Relaxed structures from a DFT study of Ga on W's site in free-standing monolayer 2H-WSe2

They can include metastable forms and reference structures, such as a clean host or a free molecule. Learned potentials proposed many of the starting structures, and made any amorphous part.

A slab (GaSe72W35, charge +2, net moment 1 μB), relaxed in r2SCAN+rVV10:
108
Lattice="19.7951 0 0 -9.8975 17.143 0 0 0 19" pbc="T T F"
Se 6.596 1.913 7.832
Se 9.898 1.912 7.82
Se 13.199 1.913 7.832
Se -1.659 4.847 7.794
Se 1.66 4.846 7.795
Se 4.951 4.767 7.83
Se 8.249 4.764 7.834
Se 11.547 4.764 7.834
Se 14.845 4.767 7.83
Se -3.307 7.637 7.833
Se 3.307 7.637 7.833
Se 6.602 7.619 7.825
Se 9.898 7.617 7.829
Se 13.194 7.619 7.824
Se 0 7.651 7.836
Se -4.941 10.469 7.826
Se -1.646 10.487 7.825
Se 1.646 10.487 7.825
Se 4.942 10.469 7.827
Se 8.245 10.466 7.83
Se 11.55 10.466 7.83
Se -6.554 13.293 7.801
Se -3.286 13.328 7.836
Se 0 13.337 7.822
Se 3.286 13.328 7.837
Se 6.555 13.293 7.802
Se 9.897 13.33 7.843
Se -4.892 16.167 7.793
Se -1.64 16.197 7.834
Se 1.641 16.197 7.835
Se 4.892 16.167 7.794
Se 3.267 1.894 7.857
Se 16.529 1.893 7.858
Se 0 2.032 7.875
Se -8.172 16.143 7.858
Se 8.172 16.142 7.858
W 6.595 0.001 9.498
W 9.898 0.021 9.498
W 13.2 0.001 9.498
W 4.946 2.866 9.499
W 8.254 2.852 9.498
W 11.542 2.852 9.498
W 14.85 2.866 9.499
W -1.677 3.027 9.503
W 1.678 3.027 9.503
W -3.3 5.728 9.499
W 0 5.737 9.5
W 3.3 5.728 9.499
W 6.594 5.721 9.498
W 9.898 5.719 9.498
W 13.202 5.721 9.498
W -1.655 8.595 9.499
W 1.655 8.595 9.499
W 4.961 8.574 9.498
W 8.245 8.564 9.498
W 11.55 8.564 9.498
W 14.835 8.575 9.498
W -6.585 11.418 9.497
W -3.294 11.421 9.498
W 0 11.439 9.498
W 3.294 11.421 9.498
W 6.585 11.418 9.498
W 9.898 11.414 9.497
W -8.168 14.186 9.494
W 8.168 14.186 9.495
W -4.944 14.287 9.497
W -1.635 14.287 9.498
W 1.635 14.287 9.498
W 4.945 14.287 9.497
W -6.466 17.096 9.496
W 6.466 17.095 9.497
Ga 9.897 17.137 9.489
Se 3.269 1.892 11.142
Se 16.527 1.892 11.142
Se 0 2.037 11.131
Se 9.898 13.332 11.148
Se -8.179 16.147 11.127
Se 8.179 16.147 11.128
Se 6.597 1.912 11.165
Se 9.898 1.912 11.176
Se 13.199 1.912 11.165
Se 4.952 4.768 11.168
Se 8.249 4.764 11.162
Se 11.547 4.764 11.162
Se 14.844 4.768 11.168
Se -1.661 4.85 11.207
Se 1.661 4.85 11.207
Se -3.307 7.638 11.164
Se 3.308 7.638 11.164
Se 6.602 7.619 11.172
Se 9.898 7.617 11.167
Se 13.194 7.619 11.171
Se 0 7.653 11.162
Se -4.942 10.469 11.169
Se -1.646 10.488 11.172
Se 1.647 10.488 11.172
Se 4.942 10.469 11.169
Se 8.246 10.467 11.164
Se 11.55 10.467 11.164
Se -6.556 13.295 11.191
Se -3.287 13.329 11.159
Se 0 13.337 11.174
Se 3.287 13.329 11.159
Se 6.557 13.294 11.192
Se -4.894 16.167 11.2
Se -1.641 16.197 11.161
Se 1.641 16.197 11.162
Se 4.894 16.167 11.201

A slab (GaSe72W35, charge +2, net moment 1 μB), relaxed in r2SCAN+rVV10:
108
Lattice="19.7951 0 0 -9.8975 17.143 0 0 0 19" pbc="T T F"
Se -8.029 16.074 7.675
Se 8.032 16.074 7.683
Se 8.235 10.435 7.847
Se 11.562 10.435 7.847
Se -6.52 13.251 7.791
Se 6.522 13.252 7.793
Se 9.897 13.282 7.779
Se -4.853 16.169 7.813
Se 4.857 16.169 7.817
Se 3.249 1.927 7.943
Se 6.593 1.92 7.9
Se 9.899 1.91 7.89
Se 13.205 1.919 7.901
Se 16.549 1.925 7.948
Se -1.643 4.807 7.929
Se 1.644 4.81 7.927
Se 4.942 4.762 7.914
Se 8.246 4.756 7.903
Se 11.551 4.756 7.903
Se 14.855 4.76 7.915
Se -3.296 7.617 7.911
Se 0 7.626 7.926
Se 3.297 7.618 7.91
Se 6.593 7.599 7.883
Se 9.899 7.596 7.878
Se 13.204 7.598 7.884
Se -4.927 10.444 7.869
Se 4.928 10.444 7.868
Se -1.64 10.467 7.887
Se 1.641 10.467 7.887
Se -3.267 13.313 7.87
Se 0.001 13.326 7.876
Se 3.268 13.313 7.871
Se -1.632 16.196 7.889
Se 1.633 16.196 7.889
Se 0.002 1.993 8.033
Ga 9.901 16.88 9.019
W -8.179 14.178 9.416
W 8.18 14.178 9.421
W 8.247 8.556 9.539
W 11.55 8.556 9.539
W -6.586 11.409 9.515
W -3.295 11.415 9.544
W 3.296 11.415 9.544
W 6.587 11.409 9.516
W 9.898 11.406 9.487
W -4.942 14.278 9.505
W -1.636 14.28 9.547
W 1.637 14.28 9.547
W 4.942 14.277 9.507
W -6.461 17.093 9.487
W -3.298 17.14 9.549
W 6.463 17.091 9.495
W 9.898 0.013 9.56
W 8.253 2.848 9.567
W 11.544 2.848 9.568
W 4.946 2.86 9.582
W 14.851 2.859 9.585
W -3.306 5.727 9.595
W 0.001 5.74 9.617
W 3.307 5.727 9.594
W 6.595 5.714 9.57
W 9.899 5.711 9.561
W 13.201 5.713 9.571
W -1.654 8.588 9.577
W 1.655 8.588 9.577
W 4.96 8.568 9.558
W 14.836 8.567 9.559
W 0 11.433 9.557
W 3.298 17.14 9.55
W -1.661 3.006 9.678
W 1.665 3.008 9.675
Se -8.287 16.223 10.952
Se 8.277 16.215 10.964
Se 9.899 13.349 11.097
Se 3.29 1.851 11.227
Se 6.602 1.894 11.233
Se 9.898 1.902 11.242
Se 13.194 1.894 11.235
Se 16.507 1.851 11.231
Se 8.253 4.76 11.232
Se 11.543 4.759 11.232
Se -3.317 7.65 11.244
Se 3.318 7.65 11.243
Se 6.611 7.624 11.229
Se 9.898 7.622 11.216
Se 13.185 7.624 11.23
Se -4.957 10.48 11.211
Se -1.653 10.496 11.232
Se 1.654 10.496 11.232
Se 4.958 10.48 11.211
Se 8.258 10.479 11.181
Se 11.539 10.48 11.181
Se -6.599 13.323 11.17
Se -3.304 13.329 11.194
Se 0 13.336 11.226
Se 3.304 13.329 11.195
Se 6.599 13.32 11.172
Se 4.917 16.149 11.218
Se -4.92 16.15 11.215
Se -1.646 16.186 11.218
Se 1.646 16.186 11.218
Se 0.002 2.091 11.302
Se 4.963 4.763 11.253
Se 14.834 4.763 11.254
Se -1.677 4.877 11.325
Se 1.679 4.877 11.325
Se 0.001 7.67 11.257

A slab (GaSe72W35, charge +2, net moment 1 μB), relaxed in r2SCAN+rVV10:
108
Lattice="19.7951 0 0 -9.8975 17.143 0 0 0 19" pbc="T T F"
Se 13.19 1.916 7.745
Se 8.253 10.464 7.744
Se 3.257 13.31 7.741
Se 6.515 13.252 7.675
Se 8.09 16.098 7.703
Se 4.836 16.159 7.676
Se 6.59 1.911 7.817
Se 9.887 1.913 7.767
Se 16.548 1.922 7.772
Se -1.63 4.807 7.784
Se 1.659 4.766 7.829
Se 4.949 4.752 7.817
Se 8.244 4.76 7.78
Se 11.547 4.767 7.765
Se 14.854 4.769 7.764
Se -3.297 7.624 7.779
Se 0.006 7.617 7.802
Se 3.3 7.609 7.786
Se 6.599 7.606 7.767
Se 9.901 7.616 7.764
Se 13.199 7.62 7.754
Se 4.932 10.446 7.753
Se -4.943 10.476 7.778
Se -1.651 10.475 7.77
Se 1.635 10.464 7.764
Se 11.557 10.478 7.763
Se -6.55 13.328 7.782
Se -3.298 13.341 7.801
Se -0.018 13.328 7.764
Se 9.938 13.367 7.769
Se -4.941 16.198 7.828
Se -1.657 16.197 7.786
Se 1.615 16.192 7.753
Se 3.284 1.896 7.905
Se -0.008 1.859 8.047
Se -8.293 16.206 8.047
W 8.126 14.199 9.325
W 6.462 17.08 9.326
W 9.896 0.012 9.438
W 13.182 0.001 9.404
W 11.549 2.854 9.426
W 14.845 2.853 9.416
W -3.298 5.717 9.449
W 9.9 5.716 9.434
W 13.202 5.723 9.429
W -1.651 8.586 9.449
W 4.958 8.565 9.438
W 8.246 8.574 9.425
W 11.557 8.572 9.429
W 14.834 8.565 9.436
W -6.596 11.429 9.447
W -3.288 11.42 9.448
W -0.003 11.427 9.438
W 3.288 11.417 9.419
W 6.591 11.416 9.403
W 9.893 11.429 9.414
W 1.633 14.282 9.419
W 4.927 14.274 9.382
W 6.621 -0.001 9.481
W 4.968 2.869 9.512
W 8.262 2.863 9.457
W -1.675 3 9.511
W 0.003 5.726 9.493
W 3.31 5.735 9.482
W 6.61 5.724 9.457
W 1.659 8.582 9.452
W -8.139 14.192 9.509
W -4.938 14.284 9.491
W -1.636 14.289 9.451
W 1.709 2.971 9.584
W -6.47 17.137 9.583
Ga 0.229 0.132 9.995
Se 8.171 16.146 10.973
Se 16.502 1.849 11.056
Se 9.918 1.91 11.113
Se 13.2 1.9 11.084
Se 14.836 4.75 11.098
Se 8.267 4.773 11.119
Se 11.553 4.763 11.094
Se -3.313 7.633 11.108
Se 6.613 7.634 11.113
Se 9.901 7.624 11.093
Se 13.191 7.617 11.107
Se 0.001 7.659 11.127
Se 3.317 7.655 11.128
Se -4.944 10.459 11.107
Se -1.643 10.481 11.12
Se 1.653 10.49 11.109
Se 4.949 10.479 11.086
Se 8.245 10.482 11.084
Se 11.53 10.474 11.096
Se -3.265 13.315 11.126
Se 0.013 13.33 11.109
Se 3.293 13.33 11.072
Se 6.555 13.314 11.072
Se 9.853 13.365 11.055
Se -1.611 16.188 11.127
Se 1.651 16.189 11.087
Se 4.911 16.163 11.072
Se 3.345 1.93 11.222
Se 6.642 1.913 11.151
Se 4.978 4.796 11.151
Se -1.679 4.856 11.184
Se 1.682 4.872 11.207
Se -6.532 13.261 11.182
Se -4.838 16.163 11.206
Se -0.009 2.155 11.325
Se -8.036 16.058 11.325

A slab (GaSe72W35, charge +2, net moment 3 μB), relaxed in r2SCAN+rVV10:
108
Lattice="19.7951 0 0 -9.8975 17.143 0 0 0 19" pbc="T T F"
Se 6.546 13.276 7.732
Se 8.123 16.106 7.748
Se 4.852 16.153 7.696
Se 6.587 1.907 7.815
Se 9.891 1.91 7.785
Se 13.197 1.906 7.762
Se 16.555 1.907 7.781
Se -1.637 4.836 7.758
Se 1.662 4.8 7.811
Se 4.952 4.756 7.819
Se 8.246 4.756 7.793
Se 11.546 4.765 7.783
Se 14.859 4.769 7.773
Se -3.303 7.635 7.79
Se 0.009 7.637 7.803
Se 3.305 7.624 7.789
Se 6.6 7.612 7.789
Se 9.905 7.618 7.783
Se 13.198 7.62 7.78
Se -4.944 10.484 7.792
Se -1.655 10.485 7.786
Se 1.638 10.477 7.782
Se 4.94 10.457 7.769
Se 8.254 10.463 7.783
Se 11.556 10.477 7.789
Se -6.579 13.332 7.815
Se -3.307 13.342 7.809
Se -0.015 13.335 7.781
Se 3.27 13.312 7.77
Se 9.927 13.335 7.811
Se -4.952 16.192 7.834
Se -1.661 16.192 7.799
Se 1.622 16.194 7.777
Se 3.284 1.893 7.886
Se 0.001 1.944 7.969
Se -8.333 16.217 8.022
W 11.556 2.852 9.443
W 14.851 2.854 9.423
W 13.208 5.713 9.445
W 3.297 11.414 9.443
W 6.577 11.41 9.438
W 8.175 14.184 9.406
W 1.637 14.284 9.441
W 4.926 14.286 9.416
W 3.3 17.136 9.427
W 6.478 17.056 9.35
W 6.616 0.004 9.488
W 9.89 0.009 9.455
W 4.963 2.864 9.505
W 8.252 2.856 9.468
W -1.654 3.028 9.476
W 1.708 2.988 9.544
W -3.286 5.721 9.452
W -0.006 5.739 9.482
W 3.307 5.748 9.48
W 6.612 5.719 9.467
W 9.896 5.717 9.453
W -1.651 8.589 9.458
W 1.666 8.587 9.46
W 4.949 8.576 9.455
W 8.253 8.561 9.452
W 11.553 8.571 9.454
W 14.837 8.578 9.454
W -6.588 11.414 9.471
W -3.293 11.431 9.465
W -0.007 11.436 9.454
W 9.902 11.413 9.458
W -8.184 14.204 9.536
W -4.938 14.281 9.503
W -1.647 14.284 9.466
W -6.505 17.127 9.57
Ga 0.155 0.098 9.876
Se 16.534 1.854 11.041
Se 8.181 16.139 11.031
Se 9.915 1.909 11.124
Se 13.214 1.899 11.099
Se 14.853 4.746 11.107
Se 4.968 4.788 11.149
Se 8.262 4.764 11.132
Se 11.554 4.76 11.11
Se -3.309 7.633 11.117
Se 6.604 7.628 11.126
Se 9.905 7.617 11.122
Se 13.198 7.609 11.12
Se 0.004 7.659 11.129
Se 3.313 7.651 11.14
Se -4.937 10.464 11.133
Se -1.646 10.482 11.132
Se 1.648 10.491 11.122
Se 4.944 10.475 11.121
Se 8.239 10.466 11.114
Se 11.545 10.464 11.133
Se -3.275 13.322 11.147
Se 0.009 13.336 11.126
Se 3.293 13.328 11.097
Se 6.551 13.307 11.109
Se 9.86 13.32 11.12
Se -1.625 16.187 11.139
Se 1.651 16.194 11.105
Se 4.922 16.168 11.109
Se 3.321 1.929 11.197
Se 6.623 1.911 11.159
Se -1.667 4.852 11.183
Se 1.671 4.87 11.19
Se -6.55 13.272 11.191
Se -4.866 16.171 11.203
Se 0 2.131 11.254
Se -8.091 16.09 11.304

A slab (GaSe72W35, net moment 3 μB), relaxed in r2SCAN+rVV10:
108
Lattice="19.7951 0 0 -9.8975 17.143 0 0 0 19" pbc="T T F"
Se 6.604 1.908 7.836
Se 9.898 1.91 7.832
Se 13.193 1.908 7.835
Se -1.658 4.824 7.808
Se 1.66 4.824 7.809
Se 4.952 4.768 7.836
Se 8.249 4.765 7.837
Se 11.547 4.765 7.836
Se 14.845 4.769 7.835
Se -3.303 7.634 7.833
Se 0.001 7.641 7.838
Se 3.304 7.634 7.833
Se 6.601 7.62 7.833
Se 9.898 7.621 7.837
Se 13.196 7.621 7.832
Se -4.939 10.469 7.833
Se -1.645 10.481 7.831
Se 1.646 10.481 7.831
Se 4.941 10.468 7.833
Se 8.246 10.474 7.835
Se 11.55 10.475 7.836
Se -6.55 13.298 7.808
Se -3.282 13.326 7.838
Se 0.001 13.331 7.83
Se 3.283 13.326 7.837
Se 6.552 13.298 7.807
Se -4.891 16.171 7.808
Se -1.636 16.191 7.833
Se 1.637 16.191 7.833
Se 4.893 16.171 7.807
Se 3.292 1.903 7.855
Se 16.505 1.903 7.855
Se 0.001 1.995 7.867
Se 9.898 13.346 7.854
Se -8.17 16.148 7.865
Se 8.172 16.149 7.864
Ga 0.002 0.003 9.493
W 9.898 0.006 9.5
W 4.958 2.864 9.501
W 8.252 2.858 9.501
W 11.544 2.858 9.5
W 14.839 2.864 9.5
W -1.681 2.981 9.5
W 1.682 2.98 9.501
W -3.299 5.736 9.5
W 0.001 5.735 9.501
W 3.301 5.736 9.501
W 6.6 5.721 9.501
W 9.898 5.717 9.501
W 13.197 5.721 9.5
W -1.653 8.586 9.501
W 1.654 8.586 9.501
W 4.953 8.572 9.501
W 8.246 8.572 9.501
W 11.551 8.572 9.501
W 14.844 8.572 9.501
W -6.581 11.421 9.501
W -3.29 11.422 9.501
W 0.001 11.431 9.501
W 3.291 11.422 9.5
W 6.583 11.421 9.5
W 9.898 11.422 9.5
W -8.158 14.2 9.5
W 8.159 14.2 9.499
W -4.932 14.279 9.5
W -1.636 14.286 9.5
W 1.638 14.286 9.5
W 4.933 14.279 9.5
W -6.477 17.113 9.5
W -3.281 17.137 9.501
W 3.283 17.136 9.5
W 6.478 17.112 9.499
Se 3.291 1.902 11.146
Se 16.505 1.902 11.145
Se 0 1.994 11.133
Se 9.898 13.346 11.145
Se -8.173 16.15 11.131
Se 8.175 16.151 11.13
Se 6.604 1.907 11.166
Se 9.899 1.909 11.169
Se 13.193 1.907 11.165
Se -1.658 4.824 11.193
Se 1.659 4.824 11.193
Se 4.952 4.768 11.166
Se 8.25 4.765 11.165
Se 11.547 4.765 11.165
Se 14.845 4.768 11.165
Se -3.303 7.634 11.168
Se 0.001 7.641 11.163
Se 3.304 7.634 11.168
Se 6.601 7.621 11.169
Se 9.898 7.621 11.165
Se 13.196 7.62 11.169
Se -4.94 10.469 11.168
Se -1.645 10.481 11.171
Se 1.647 10.481 11.171
Se 4.941 10.469 11.168
Se 8.246 10.475 11.165
Se 11.55 10.475 11.166
Se -6.551 13.299 11.193
Se -3.282 13.326 11.163
Se 0.001 13.332 11.171
Se 3.283 13.327 11.163
Se 6.552 13.299 11.192
Se -4.892 16.171 11.193
Se -1.636 16.191 11.168
Se 1.637 16.191 11.167
Se 4.893 16.171 11.192

A slab (GaSe72W35, net moment 1 μB), relaxed in r2SCAN+rVV10:
108
Lattice="19.7951 0 0 -9.8975 17.143 0 0 0 19" pbc="T T F"
Se 6.605 1.904 7.836
Se 9.899 1.906 7.832
Se 13.192 1.903 7.834
Se -1.657 4.819 7.807
Se 1.66 4.821 7.807
Se 4.953 4.766 7.836
Se 8.25 4.762 7.836
Se 11.547 4.762 7.836
Se 14.845 4.765 7.835
Se -3.303 7.63 7.832
Se 0.001 7.636 7.838
Se 3.304 7.631 7.833
Se 6.601 7.617 7.832
Se 9.898 7.618 7.836
Se 13.196 7.617 7.832
Se -4.94 10.465 7.833
Se -1.646 10.477 7.83
Se 1.646 10.477 7.83
Se 4.94 10.465 7.832
Se 8.246 10.471 7.835
Se 11.55 10.471 7.835
Se -6.551 13.296 7.807
Se -3.283 13.323 7.838
Se 0 13.327 7.83
Se 3.282 13.322 7.837
Se 6.551 13.294 7.808
Se -4.891 16.167 7.807
Se -1.636 16.187 7.832
Se 1.637 16.187 7.832
Se 4.892 16.167 7.808
Se 3.294 1.9 7.855
Se 16.504 1.9 7.853
Se 0.003 1.988 7.869
Se 9.899 13.342 7.854
Se -8.172 16.148 7.867
Se 8.172 16.145 7.866
Ga 0.001 -0.001 9.497
W 9.898 0.003 9.5
W 4.959 2.861 9.5
W 8.253 2.855 9.5
W 11.545 2.855 9.5
W 14.838 2.86 9.499
W -1.684 2.978 9.5
W 1.686 2.98 9.5
W -3.298 5.732 9.5
W 0.001 5.73 9.5
W 3.3 5.733 9.5
W 6.6 5.718 9.5
W 9.898 5.714 9.5
W 13.197 5.718 9.5
W -1.653 8.582 9.5
W 1.654 8.582 9.5
W 4.952 8.569 9.5
W 8.246 8.569 9.5
W 11.551 8.568 9.5
W 14.843 8.568 9.5
W -6.581 11.419 9.5
W -3.29 11.418 9.5
W 0 11.427 9.5
W 3.291 11.418 9.5
W 6.582 11.417 9.5
W 9.897 11.419 9.5
W -8.159 14.194 9.5
W 8.16 14.197 9.499
W -4.934 14.277 9.5
W -1.636 14.282 9.5
W 1.637 14.282 9.5
W 4.932 14.275 9.499
W -6.472 17.111 9.5
W -3.281 17.132 9.5
W 3.282 17.133 9.499
W 6.479 17.11 9.499
Se 3.294 1.9 11.146
Se 16.504 1.899 11.145
Se 0.003 1.988 11.131
Se 9.898 13.342 11.145
Se -8.173 16.15 11.13
Se 8.174 16.147 11.129
Se 6.605 1.904 11.165
Se 9.899 1.906 11.168
Se 13.192 1.903 11.165
Se -1.657 4.819 11.193
Se 1.659 4.821 11.193
Se 4.952 4.766 11.165
Se 8.25 4.762 11.165
Se 11.548 4.761 11.164
Se 14.845 4.765 11.164
Se -3.303 7.63 11.167
Se 0 7.636 11.162
Se 3.304 7.631 11.168
Se 6.601 7.618 11.168
Se 9.899 7.618 11.164
Se 13.196 7.617 11.168
Se -4.94 10.465 11.167
Se -1.646 10.477 11.17
Se 1.646 10.477 11.17
Se 4.94 10.465 11.167
Se 8.245 10.471 11.165
Se 11.55 10.472 11.164
Se -6.551 13.296 11.193
Se -3.282 13.323 11.162
Se 0 13.328 11.17
Se 3.282 13.323 11.162
Se 6.551 13.295 11.191
Se -4.892 16.168 11.193
Se -1.636 16.187 11.168
Se 1.637 16.187 11.167
Se 4.893 16.167 11.19

A slab (GaSe72W35, charge +1, net moment 2 μB), relaxed in r2SCAN+rVV10:
108
Lattice="19.7951 0 0 -9.8975 17.143 0 0 0 19" pbc="T T F"
Se 3.301 1.911 7.847
Se 6.609 1.908 7.834
Se 9.901 1.908 7.829
Se 13.203 1.905 7.834
Se -1.653 4.839 7.795
Se 1.665 4.83 7.808
Se 4.957 4.77 7.834
Se 8.253 4.763 7.834
Se 11.552 4.761 7.838
Se 14.85 4.758 7.835
Se -3.304 7.632 7.837
Se 0.003 7.644 7.838
Se 3.307 7.635 7.83
Se 6.604 7.617 7.83
Se 9.901 7.616 7.834
Se 13.197 7.616 7.828
Se -4.943 10.47 7.832
Se -1.648 10.483 7.827
Se 1.645 10.48 7.829
Se 4.94 10.463 7.83
Se 8.246 10.467 7.833
Se 11.551 10.468 7.833
Se -6.562 13.302 7.809
Se -3.288 13.328 7.837
Se -0.004 13.331 7.827
Se 3.28 13.321 7.837
Se 6.548 13.288 7.806
Se 9.895 13.331 7.846
Se -4.902 16.177 7.809
Se -1.64 16.191 7.832
Se 1.636 16.191 7.836
Se 4.88 16.157 7.793
Se 16.539 1.882 7.868
Se 0.005 2.017 7.865
Se 8.152 16.131 7.861
Se -8.195 16.161 7.862
W 9.894 0.009 9.5
Ga 19.783 0.008 9.485
W 11.55 2.85 9.5
W 4.963 2.865 9.5
W 8.258 2.858 9.5
W 14.852 2.855 9.5
W -1.656 3.02 9.502
W 1.703 2.986 9.5
W -3.293 5.722 9.5
W -0.002 5.734 9.5
W 3.305 5.739 9.5
W 6.604 5.719 9.5
W 9.901 5.714 9.5
W 13.206 5.718 9.5
W -1.652 8.59 9.5
W 1.658 8.586 9.5
W 4.955 8.569 9.5
W 8.248 8.566 9.5
W 11.553 8.565 9.5
W 14.838 8.572 9.5
W -6.587 11.421 9.499
W -3.293 11.422 9.5
W -0.003 11.431 9.5
W 3.292 11.417 9.5
W 6.581 11.413 9.499
W 9.898 11.414 9.499
W -8.18 14.205 9.498
W 8.165 14.177 9.497
W -4.941 14.283 9.499
W -1.64 14.286 9.5
W 1.634 14.28 9.5
W 4.932 14.279 9.499
W -6.493 17.126 9.498
W -3.286 17.139 9.5
W 3.296 17.136 9.5
W 6.455 17.069 9.499
Se 16.539 1.88 11.133
Se 0.005 2.015 11.132
Se 8.158 16.134 11.128
Se -8.2 16.165 11.127
Se 3.3 1.91 11.151
Se 6.608 1.907 11.166
Se 9.901 1.908 11.172
Se 13.202 1.905 11.166
Se -1.654 4.84 11.207
Se 1.665 4.829 11.193
Se 4.957 4.77 11.166
Se 8.254 4.763 11.167
Se 11.552 4.761 11.163
Se 14.85 4.759 11.166
Se -3.304 7.633 11.164
Se 0.003 7.644 11.163
Se 3.307 7.635 11.17
Se 6.604 7.617 11.17
Se 9.901 7.616 11.166
Se 13.197 7.617 11.172
Se -4.943 10.47 11.168
Se -1.648 10.483 11.172
Se 1.645 10.481 11.171
Se 4.94 10.464 11.17
Se 8.246 10.467 11.166
Se 11.551 10.468 11.166
Se -6.563 13.304 11.188
Se -3.289 13.329 11.162
Se -0.004 13.331 11.172
Se 3.28 13.321 11.162
Se 6.549 13.289 11.191
Se 9.894 13.332 11.15
Se -4.904 16.177 11.188
Se -1.64 16.191 11.168
Se 1.637 16.19 11.163
Se 4.881 16.157 11.205

A slab (GaSe72W35, charge +1), relaxed in r2SCAN+rVV10:
108
Lattice="19.7951 0 0 -9.8975 17.143 0 0 0 19" pbc="T T F"
Se -7.989 16.095 7.625
Se 7.99 16.095 7.624
Se 9.898 13.25 7.723
Se 8.231 10.43 7.835
Se 11.565 10.43 7.835
Se -6.54 13.268 7.798
Se 6.54 13.268 7.797
Se -4.846 16.173 7.82
Se 4.846 16.173 7.819
Se 6.587 1.921 7.906
Se 9.898 1.91 7.897
Se 13.208 1.921 7.905
Se 4.936 4.755 7.923
Se 8.243 4.754 7.906
Se 11.552 4.754 7.906
Se 14.86 4.755 7.923
Se -3.293 7.612 7.913
Se 0 7.617 7.933
Se 3.294 7.612 7.914
Se 6.59 7.595 7.885
Se 9.898 7.592 7.872
Se 13.206 7.595 7.885
Se -4.927 10.446 7.86
Se 4.927 10.446 7.86
Se -1.64 10.463 7.888
Se 1.64 10.463 7.888
Se -3.266 13.311 7.862
Se 0 13.325 7.878
Se 3.266 13.31 7.862
Se -1.631 16.195 7.892
Se 1.631 16.195 7.891
Se 3.23 1.93 7.973
Se 16.566 1.93 7.972
Se -1.632 4.789 7.951
Se 1.633 4.789 7.951
Se 0.001 1.9 8.132
Ga 9.897 16.635 8.997
W 8.254 14.203 9.383
W 11.542 14.204 9.384
W 8.25 8.556 9.532
W 11.546 8.556 9.532
W -6.586 11.407 9.502
W -3.298 11.417 9.539
W 3.299 11.417 9.539
W 6.586 11.407 9.502
W 9.898 11.41 9.467
W -4.93 14.279 9.499
W -1.641 14.277 9.546
W 1.641 14.277 9.546
W 4.93 14.279 9.498
W -6.472 17.076 9.493
W 6.473 17.076 9.492
W 6.607 -0.001 9.553
W 9.898 0.008 9.562
W 13.188 -0.001 9.552
W 8.25 2.849 9.572
W 11.546 2.849 9.571
W 4.947 2.857 9.594
W 14.849 2.857 9.593
W -3.304 5.728 9.603
W 0 5.743 9.636
W 3.305 5.728 9.604
W 6.593 5.712 9.573
W 9.898 5.711 9.561
W 13.202 5.712 9.572
W -1.654 8.586 9.579
W 1.655 8.586 9.58
W 4.957 8.573 9.555
W 14.838 8.573 9.555
W 0 11.431 9.556
W -1.644 3.004 9.714
W 1.645 3.004 9.714
Se -8.273 16.24 10.962
Se 8.275 16.24 10.959
Se -6.634 13.341 11.128
Se 6.635 13.342 11.127
Se 9.898 13.342 11.093
Se 3.289 1.845 11.24
Se 16.506 1.845 11.239
Se 6.604 1.892 11.241
Se 9.898 1.901 11.241
Se 13.192 1.892 11.24
Se 8.253 4.762 11.233
Se 11.543 4.762 11.232
Se 6.612 7.63 11.223
Se 9.898 7.626 11.212
Se 13.183 7.629 11.222
Se -3.321 7.656 11.245
Se 3.321 7.656 11.245
Se -4.965 10.489 11.205
Se -1.656 10.498 11.228
Se 1.657 10.498 11.228
Se 4.965 10.489 11.204
Se 8.26 10.486 11.164
Se 11.536 10.486 11.165
Se -3.309 13.325 11.193
Se 0 13.334 11.222
Se 3.31 13.325 11.193
Se -4.913 16.145 11.211
Se 4.914 16.145 11.21
Se -1.645 16.181 11.219
Se 1.646 16.181 11.219
Se 4.963 4.763 11.258
Se 14.833 4.763 11.257
Se -1.681 4.891 11.344
Se 1.682 4.891 11.344
Se 0 7.678 11.264
Se 0 2.126 11.376
